Relaxed surfaces of FeTaO4 (P-421m)

Miller indices refer to the conventional cell with roughly a = 4.7 Å, c = 6.1 Å. A slab's termination, or an adsorbate's site, needn't be the most stable one. Unless it was free, the lattice is the bulk crystal's, which may come from another functional.

A (001) slab (4 Fe, 16 O and 4 Ta atoms), relaxed in r2SCAN:
24
Lattice="4.6712 0 0 0 4.6712 0 0 0 25.5848" pbc="T T F"
O 1.319 1.017 7.493
O 3.352 3.654 7.493
Fe 0 2.336 7.73
Ta 2.336 0 8.714
O 3.72 1.384 9.064
O 0.951 3.287 9.064
O 1.399 0.936 10.426
O 3.272 3.735 10.426
Ta 0 2.336 10.698
Fe 2.336 0 11.91
O 3.736 1.401 12.043
O 0.935 3.271 12.043
O 1.401 0.935 13.542
O 3.271 3.736 13.542
Fe 0 2.336 13.675
Ta 2.336 0 14.887
O 3.735 1.399 15.159
O 0.936 3.272 15.159
O 1.384 0.951 16.521
O 3.287 3.72 16.521
Ta 0 2.336 16.871
Fe 2.336 0 17.855
O 3.654 1.319 18.092
O 1.017 3.352 18.092

A (001) slab with OH added as an adsorbate (8 Fe, 1 H, 33 O and 8 Ta atoms, net moment 1 μB), relaxed in r2SCAN with the first 24 atoms held:
50
Lattice="4.6712 4.6712 0 -4.6712 4.6712 0 0 0 25.5848" pbc="T T F"
O -1.319 3.654 6.243
O 3.352 3.654 6.243
O -3.352 5.688 6.243
O 1.319 5.688 6.243
Fe 0 2.336 6.48
Fe 0 7.007 6.48
Ta -2.336 4.671 7.464
Ta 2.336 4.671 7.464
O -0.951 1.384 7.814
O 0.951 3.287 7.814
O -0.951 6.055 7.814
O 0.951 7.958 7.814
O -1.399 3.735 9.176
O 3.272 3.735 9.176
O -3.272 5.607 9.176
O 1.399 5.607 9.176
Ta 0 2.336 9.448
Ta 0 7.007 9.448
Fe -2.336 4.671 10.66
Fe 2.336 4.671 10.66
O -0.935 1.401 10.793
O 0.935 3.271 10.793
O -0.935 6.072 10.793
O 0.935 7.942 10.793
O -1.412 3.747 12.312
O 3.274 3.735 12.284
O -3.275 5.609 12.315
O 1.403 5.604 12.278
Fe -0.012 2.348 12.436
Fe 0.001 7.006 12.386
Ta 2.336 4.675 13.632
Ta -2.348 4.685 13.672
O -0.949 1.416 13.915
O 0.923 3.282 13.913
O -0.926 6.076 13.879
O 0.934 7.929 13.883
O 1.39 5.603 15.238
O 3.292 3.721 15.259
O -1.403 3.756 15.334
O -3.293 5.626 15.282
Ta 0.009 7 15.526
Ta 0.015 2.333 15.643
Fe 2.338 4.681 16.598
Fe -2.315 4.645 16.716
O -0.997 5.929 16.734
O 1.091 7.988 16.716
O -1.04 1.333 16.833
O 1.031 3.364 16.852
O -2.869 5.176 18.31
H -2.367 5.966 18.55

A (001) slab (8 Fe, 32 O and 8 Ta atoms), relaxed in HSE06+D4 with the first 24 atoms held:
48
Lattice="4.6712 4.6712 0 -4.6712 4.6712 0 0 0 25.5848" pbc="T T F"
O -1.319 3.654 6.243
O 3.352 3.654 6.243
O -3.352 5.688 6.243
O 1.319 5.688 6.243
Fe 0 2.336 6.48
Fe 0 7.007 6.48
Ta -2.336 4.671 7.464
Ta 2.336 4.671 7.464
O -0.951 1.384 7.814
O 0.951 3.287 7.814
O -0.951 6.055 7.814
O 0.951 7.958 7.814
O -1.399 3.735 9.176
O 3.272 3.735 9.176
O -3.272 5.607 9.176
O 1.399 5.607 9.176
Ta 0 2.336 9.448
Ta 0 7.007 9.448
Fe -2.336 4.671 10.66
Fe 2.336 4.671 10.66
O -0.935 1.401 10.793
O 0.935 3.271 10.793
O -0.935 6.072 10.793
O 0.935 7.942 10.793
O -1.405 3.74 12.286
O 3.266 3.74 12.286
O -3.266 5.602 12.286
O 1.405 5.602 12.286
Fe 0 2.336 12.418
Fe 0 7.007 12.418
Ta -2.336 4.671 13.624
Ta 2.336 4.671 13.624
O -0.936 1.4 13.892
O 0.936 3.271 13.892
O -0.936 6.071 13.892
O 0.936 7.942 13.892
O -1.385 3.72 15.246
O 3.287 3.72 15.246
O -3.287 5.622 15.246
O 1.385 5.622 15.246
Ta 0 2.336 15.59
Ta 0 7.007 15.59
Fe -2.336 4.671 16.57
Fe 2.336 4.671 16.57
O -1.015 1.321 16.806
O 1.015 3.35 16.806
O -1.015 5.992 16.806
O 1.015 8.022 16.806

A (001) slab with OH added as an adsorbate (8 Fe, 1 H, 33 O and 8 Ta atoms, net moment 1 μB), relaxed in HSE06+D4 with the first 24 atoms held:
50
Lattice="4.6712 4.6712 0 -4.6712 4.6712 0 0 0 25.5848" pbc="T T F"
O -1.319 3.654 6.243
O 3.352 3.654 6.243
O -3.352 5.688 6.243
O 1.319 5.688 6.243
Fe 0 2.336 6.48
Fe 0 7.007 6.48
Ta -2.336 4.671 7.464
Ta 2.336 4.671 7.464
O -0.951 1.384 7.814
O 0.951 3.287 7.814
O -0.951 6.055 7.814
O 0.951 7.958 7.814
O -1.399 3.735 9.176
O 3.272 3.735 9.176
O -3.272 5.607 9.176
O 1.399 5.607 9.176
Ta 0 2.336 9.448
Ta 0 7.007 9.448
Fe -2.336 4.671 10.66
Fe 2.336 4.671 10.66
O -0.935 1.401 10.793
O 0.935 3.271 10.793
O -0.935 6.072 10.793
O 0.935 7.942 10.793
O 3.269 3.739 12.279
O -1.416 3.752 12.308
O -3.271 5.605 12.308
O 1.408 5.599 12.273
Fe -0.011 2.347 12.429
Fe 0.001 7.006 12.381
Ta 2.337 4.674 13.619
Ta -2.348 4.687 13.659
O -0.947 1.416 13.9
O 0.925 3.28 13.898
O -0.925 6.078 13.862
O 0.932 7.929 13.866
O 3.292 3.721 15.239
O 1.389 5.604 15.214
O -1.403 3.758 15.31
O -3.289 5.624 15.261
Ta 0.01 7.002 15.497
Ta 0.018 2.331 15.613
Fe 2.337 4.683 16.565
Fe -2.31 4.643 16.679
O -1.002 5.932 16.699
O 1.097 7.986 16.678
O -1.034 1.333 16.797
O 1.027 3.366 16.815
O -2.828 5.141 18.282
H -2.315 5.921 18.524
